Relaxed structures: Pm-3m KMgF3(110) on I-42d AgAlS2(101)

3 cells of KMgF3(110) on 2 of AgAlS2(101), with [1-10] along [010]; the film is strained by +2.2% and −0.8% in the plane and −0.4% along its normal. The learned potential PET-MAD placed the film on the substrate, for up to three pairs of terminations. DFT then relaxed up to 6 Å on each side of the interface, with the rest of the substrate held and the rest of the film rigid, and the same atoms of each slab alone.

The interface (16 Ag, 16 Al, 63 F, 21 K, 21 Mg and 32 S atoms), relaxed in r2SCAN+rVV10:
169
Lattice="5.7075 0 0 0 11.7561 0 0 0 51.84" pbc="T T F"
S 2.004 2.576 6.557
S 4.857 8.454 6.557
Ag 0.199 1.154 7.034
Ag 3.052 7.032 7.034
Ag 0.299 3.887 7.816
Ag 3.152 9.765 7.816
S 4.156 0.287 8.363
S 1.302 6.165 8.363
Al 2.778 2.108 8.575
Al 5.631 7.986 8.575
S 4.008 3.885 9.302
S 1.154 9.763 9.302
Al 2.858 5.718 9.953
Al 0.005 11.596 9.953
S 1.434 1.535 10.339
S 4.288 7.413 10.339
Ag 5.686 3.453 11.176
Ag 2.833 9.331 11.176
S 1.679 5.259 11.812
S 4.532 11.137 11.812
Ag 2.854 1.197 12.435
Ag 0 7.075 12.435
S 4.281 3.135 13.279
S 1.427 9.013 13.279
Al 2.854 4.829 13.683
Al 0 10.707 13.683
S 1.175 0.767 14.306
S 4.029 6.645 14.306
Al 0 2.583 14.93
Al 2.854 8.461 14.93
S 1.427 4.276 15.334
S 4.281 10.154 15.334
Ag 2.854 0.336 16.177
Ag 0 6.214 16.177
S 4.532 2.152 16.801
S 1.679 8.03 16.801
Ag 2.854 3.968 17.425
Ag 0 9.846 17.425
S 1.427 0.028 18.269
S 4.281 5.906 18.269
Al 0 1.722 18.672
Al 2.854 7.6 18.672
S 1.175 3.538 19.296
S 4.029 9.416 19.296
Al 0 5.353 19.92
Al 2.854 11.232 19.92
S 1.458 7.02 20.339
S 4.334 1.115 20.359
Ag 0.25 9.125 20.965
Ag 2.918 3.068 21.105
S 4.473 4.949 21.756
S 1.702 10.978 21.859
Ag 2.79 6.726 22.538
Ag 5.425 0.793 22.667
S 4.295 8.769 22.914
S 1.366 2.704 23.1
Al 5.665 4.395 23.577
Al 2.937 10.423 23.667
S 1.082 6.191 24.321
Al 5.656 8.095 24.496
S 3.993 0.39 24.71
Al 2.493 2.349 25.002
S 4.263 3.844 25.225
S 1.622 9.393 25.194
F 1.619 1.098 26.008
F 1.633 3.603 26.05
F 4.667 8.109 25.985
Mg 3.005 8.284 27.225
Mg 2.95 4.328 27.347
K 0.117 6.15 27.315
F 2.886 6.303 27.313
Mg 2.915 0.412 27.381
K 0.007 10.314 27.426
K 0.021 2.351 27.489
F 3.112 10.25 27.513
F 3.156 2.337 27.616
F 1.488 8.278 28.591
F 1.504 0.392 28.75
F 4.41 0.396 28.749
F 1.532 4.33 28.748
F 4.403 4.417 28.73
F 4.377 8.205 28.712
Mg 0.11 4.349 30.148
F 0.147 6.301 30.141
K 2.961 6.322 30.1
Mg 0.114 8.247 30.086
K 2.963 10.185 30.145
Mg 0.102 0.412 30.163
F 0.094 2.381 30.178
K 2.958 2.386 30.186
F 0.105 10.204 30.153
F 1.534 0.417 31.543
F 4.386 0.413 31.545
F 1.534 4.336 31.543
F 4.387 4.349 31.534
F 4.4 8.249 31.526
F 1.554 8.259 31.497
Mg 2.963 0.418 32.931
K 0.109 2.377 32.931
F 2.963 2.377 32.931
Mg 2.963 4.337 32.931
K 0.109 6.296 32.931
F 2.963 6.296 32.931
Mg 2.963 8.256 32.931
K 0.109 10.215 32.931
F 2.963 10.215 32.931
F 1.536 0.418 34.322
F 4.39 0.418 34.322
F 1.536 4.337 34.322
F 4.39 4.337 34.322
F 1.536 8.256 34.322
F 4.39 8.256 34.322
Mg 0.109 0.418 35.713
F 0.109 2.377 35.713
K 2.963 2.377 35.713
Mg 0.109 4.337 35.713
F 0.109 6.296 35.713
K 2.963 6.296 35.713
Mg 0.109 8.256 35.713
F 0.109 10.215 35.713
K 2.963 10.215 35.713
F 1.536 0.418 37.104
F 4.39 0.418 37.104
F 1.536 4.337 37.104
F 4.39 4.337 37.104
F 1.536 8.256 37.104
F 4.39 8.256 37.104
Mg 2.963 0.418 38.495
K 0.109 2.377 38.495
F 2.963 2.377 38.495
Mg 2.963 4.337 38.495
K 0.109 6.296 38.495
F 2.963 6.296 38.495
Mg 2.963 8.256 38.495
K 0.109 10.215 38.495
F 2.963 10.215 38.495
F 1.536 0.418 39.886
F 4.39 0.418 39.886
F 1.536 4.337 39.886
F 4.39 4.337 39.886
F 1.536 8.256 39.886
F 4.39 8.256 39.886
Mg 0.117 0.419 41.297
F 0.098 2.378 41.293
K 3.005 2.376 41.267
Mg 0.117 4.337 41.297
F 0.098 6.296 41.293
K 3.005 6.295 41.267
Mg 0.117 8.256 41.297
F 0.098 10.215 41.293
K 3.005 10.214 41.267
F 1.631 0.418 42.559
F 1.631 4.337 42.559
F 1.631 8.256 42.559
F 4.499 0.419 42.815
F 4.499 4.338 42.815
F 4.499 8.257 42.815
Mg 2.899 0.419 44.007
Mg 2.899 4.338 44.007
Mg 2.899 8.257 44.007
F 3.212 2.379 44.135
F 3.212 6.298 44.135
F 3.212 10.216 44.135
K 0.24 2.381 44.255
K 0.24 6.3 44.255
K 0.24 10.218 44.255
F 1.518 0.42 45.269
F 1.518 4.339 45.269
F 1.518 8.258 45.269

The strained slab of Pm-3m KMgF3(110) alone (63 F, 21 K and 21 Mg atoms), relaxed in r2SCAN+rVV10:
105
Lattice="5.7075 0 0 0 11.7561 0 0 0 33.6" pbc="T T F"
F 4.553 8.27 7.248
F 1.438 0.439 7.254
F 1.437 4.347 7.254
K 0.14 6.309 8.239
K 0.139 10.232 8.233
K 0.17 2.393 8.253
F 3.158 2.393 8.393
F 2.973 6.311 8.447
F 2.974 10.23 8.446
Mg 2.82 0.442 8.51
Mg 2.819 4.343 8.51
Mg 3.174 8.271 8.512
F 4.457 0.391 9.67
F 4.455 4.393 9.671
F 1.509 8.271 9.656
F 1.598 0.501 9.982
F 1.597 4.283 9.981
F 4.363 8.271 9.994
Mg 0.086 0.434 11.214
F 0.015 2.392 11.226
Mg 0.086 4.35 11.215
F 0.147 6.309 11.214
K 2.973 6.308 11.241
Mg 0.153 8.27 11.216
F 0.147 10.232 11.214
K 2.972 10.232 11.242
K 2.968 2.392 11.264
F 4.345 0.412 12.583
F 4.346 4.371 12.583
F 1.593 8.27 12.576
F 1.489 0.448 12.669
F 1.489 4.336 12.669
F 4.447 8.27 12.674
Mg 2.961 0.432 14.025
K 0.107 2.392 14.025
F 2.961 2.392 14.025
Mg 2.961 4.351 14.025
K 0.107 6.31 14.025
F 2.961 6.31 14.025
Mg 2.961 8.27 14.025
K 0.107 10.229 14.025
F 2.961 10.229 14.025
F 1.534 0.432 15.416
F 4.388 0.432 15.416
F 1.534 4.351 15.416
F 4.388 4.351 15.416
F 1.534 8.27 15.416
F 4.388 8.27 15.416
Mg 0.107 0.432 16.807
F 0.107 2.392 16.807
K 2.961 2.392 16.807
Mg 0.107 4.351 16.807
F 0.107 6.31 16.807
K 2.961 6.31 16.807
Mg 0.107 8.27 16.807
F 0.107 10.229 16.807
K 2.961 10.229 16.807
F 1.534 0.432 18.198
F 4.388 0.432 18.198
F 1.534 4.351 18.198
F 4.388 4.351 18.198
F 1.534 8.27 18.198
F 4.388 8.27 18.198
Mg 2.961 0.432 19.589
K 0.107 2.392 19.589
F 2.961 2.392 19.589
Mg 2.961 4.351 19.589
K 0.107 6.31 19.589
F 2.961 6.31 19.589
Mg 2.961 8.27 19.589
K 0.107 10.229 19.589
F 2.961 10.229 19.589
F 1.534 0.432 20.98
F 4.388 0.432 20.98
F 1.534 4.351 20.98
F 4.388 4.351 20.98
F 1.534 8.27 20.98
F 4.388 8.27 20.98
Mg 0.115 0.432 22.391
F 0.096 2.392 22.387
K 3.002 2.39 22.361
Mg 0.115 4.351 22.391
F 0.096 6.31 22.387
K 3.002 6.309 22.361
Mg 0.115 8.27 22.391
F 0.096 10.229 22.387
K 3.002 10.228 22.361
F 1.629 0.432 23.653
F 1.629 4.351 23.653
F 1.629 8.27 23.653
F 4.496 0.433 23.909
F 4.496 4.352 23.909
F 4.496 8.271 23.909
Mg 2.896 0.433 25.101
Mg 2.896 4.352 25.101
Mg 2.896 8.271 25.101
F 3.21 2.393 25.229
F 3.21 6.312 25.229
F 3.21 10.23 25.229
K 0.238 2.395 25.349
K 0.238 6.314 25.349
K 0.238 10.232 25.349
F 1.515 0.434 26.363
F 1.515 4.353 26.363
F 1.515 8.272 26.363

The interface (16 Ag, 16 Al, 63 F, 21 K, 21 Mg and 32 S atoms), relaxed in r2SCAN+rVV10:
169
Lattice="5.7075 0 0 0 11.7561 0 0 0 53.76" pbc="T T F"
S 4.214 0.353 7.074
S 1.361 6.231 7.074
S 4.085 3.973 7.875
S 1.231 9.851 7.875
Al 3.216 1.971 8.09
Al 0.363 7.849 8.09
Al 2.831 5.673 8.625
Al 5.684 11.551 8.625
S 1.316 1.601 9.146
S 4.169 7.479 9.146
Ag 5.572 3.585 9.885
Ag 2.718 9.463 9.885
S 1.691 5.254 10.554
S 4.545 11.132 10.554
Ag 2.859 1.194 11.134
Ag 0.005 7.072 11.134
S 4.281 3.135 12.023
S 1.427 9.013 12.023
Al 2.854 4.829 12.427
Al 0 10.707 12.427
S 1.175 0.767 13.051
S 4.029 6.645 13.051
Al 0 2.583 13.674
Al 2.854 8.461 13.674
S 1.427 4.276 14.078
S 4.281 10.154 14.078
Ag 2.854 0.336 14.922
Ag 0 6.214 14.922
S 4.532 2.152 15.545
S 1.679 8.03 15.545
Ag 2.854 3.968 16.169
Ag 0 9.846 16.169
S 1.427 0.028 17.013
S 4.281 5.906 17.013
Al 0 1.722 17.417
Al 2.854 7.6 17.417
S 1.175 3.538 18.04
S 4.029 9.416 18.04
Al 0 5.353 18.664
Al 2.854 11.232 18.664
S 4.281 1.169 19.068
S 1.427 7.047 19.068
Ag 2.854 3.107 19.911
Ag 0 8.985 19.911
S 4.532 4.923 20.535
S 1.679 10.801 20.535
Ag 5.637 0.795 21.194
Ag 2.821 6.718 21.181
S 1.337 2.761 21.979
S 4.338 8.628 22.029
Al 5.661 4.471 22.435
Al 2.889 10.322 22.364
S 3.899 0.461 23.034
S 1.243 6.215 23.111
Al 2.64 2.241 23.746
Al 0.055 8.039 23.723
S 4.033 4.042 23.977
S 1.427 9.841 24.004
Ag 0.156 0.23 24.444
Ag 3.164 6.296 24.88
Ag 3.23 9.104 25.39
Ag 5.353 2.846 25.566
S 1.714 1.689 25.698
S 5.1 7.648 25.778
F 3.925 2.212 27.414
F 3.372 5.971 27.605
F 3.467 10.019 27.602
K 2.243 3.961 28.437
K 2.298 0.277 28.494
K 2.15 7.989 28.589
F 5.243 4.118 28.738
F 5.21 0.17 28.756
Mg 4.864 6.058 28.785
Mg 4.901 9.977 28.842
Mg 5.038 2.141 28.873
F 5.049 8.021 28.852
F 0.885 2.134 30.009
F 0.791 6.074 29.984
F 0.826 9.971 29.977
F 3.664 2.141 30.223
F 3.646 6.023 30.28
F 3.656 10.022 30.297
F 2.119 0.188 31.546
Mg 2.16 2.143 31.534
F 2.114 4.093 31.542
Mg 2.12 6.052 31.503
F 2.116 8.019 31.518
Mg 2.127 9.982 31.517
K 5.017 0.173 31.573
K 5.015 4.125 31.557
K 4.989 8.005 31.561
F 0.682 2.141 32.898
F 0.67 6.059 32.892
F 0.666 9.979 32.889
F 3.546 2.141 32.956
F 3.516 6.059 32.972
F 3.515 9.978 32.979
K 2.126 0.181 34.33
F 4.98 0.181 34.33
Mg 4.98 2.141 34.33
K 2.126 4.1 34.33
F 4.98 4.1 34.33
Mg 4.98 6.059 34.33
K 2.126 8.019 34.33
F 4.98 8.019 34.33
Mg 4.98 9.978 34.33
F 0.699 2.141 35.721
F 3.553 2.141 35.721
F 0.699 6.059 35.721
F 3.553 6.059 35.721
F 0.699 9.978 35.721
F 3.553 9.978 35.721
F 2.126 0.181 37.112
K 4.98 0.181 37.112
Mg 2.126 2.141 37.112
F 2.126 4.1 37.112
K 4.98 4.1 37.112
Mg 2.126 6.059 37.112
F 2.126 8.019 37.112
K 4.98 8.019 37.112
Mg 2.126 9.978 37.112
F 0.699 2.141 38.503
F 3.553 2.141 38.503
F 0.699 6.059 38.503
F 3.553 6.059 38.503
F 0.699 9.978 38.503
F 3.553 9.978 38.503
K 2.126 0.181 39.894
F 4.98 0.181 39.894
Mg 4.98 2.141 39.894
K 2.126 4.1 39.894
F 4.98 4.1 39.894
Mg 4.98 6.059 39.894
K 2.126 8.019 39.894
F 4.98 8.019 39.894
Mg 4.98 9.978 39.894
F 0.699 2.141 41.285
F 3.553 2.141 41.285
F 0.699 6.059 41.285
F 3.553 6.059 41.285
F 0.699 9.978 41.285
F 3.553 9.978 41.285
F 2.115 0.181 42.691
K 5.021 0.18 42.666
Mg 2.134 2.141 42.696
F 2.115 4.1 42.691
K 5.021 4.099 42.666
Mg 2.134 6.06 42.696
F 2.115 8.019 42.691
K 5.021 8.017 42.666
Mg 2.134 9.978 42.696
F 3.648 2.141 43.958
F 3.648 6.06 43.958
F 3.648 9.978 43.958
F 0.808 2.142 44.214
F 0.808 6.06 44.214
F 0.808 9.979 44.214
Mg 4.915 2.142 45.405
Mg 4.915 6.061 45.405
Mg 4.915 9.979 45.405
F 5.229 0.183 45.534
F 5.229 4.101 45.534
F 5.229 8.02 45.534
K 2.257 0.185 45.654
K 2.257 4.103 45.654
K 2.257 8.022 45.654
F 3.534 2.143 46.668
F 3.534 6.062 46.668
F 3.534 9.98 46.668
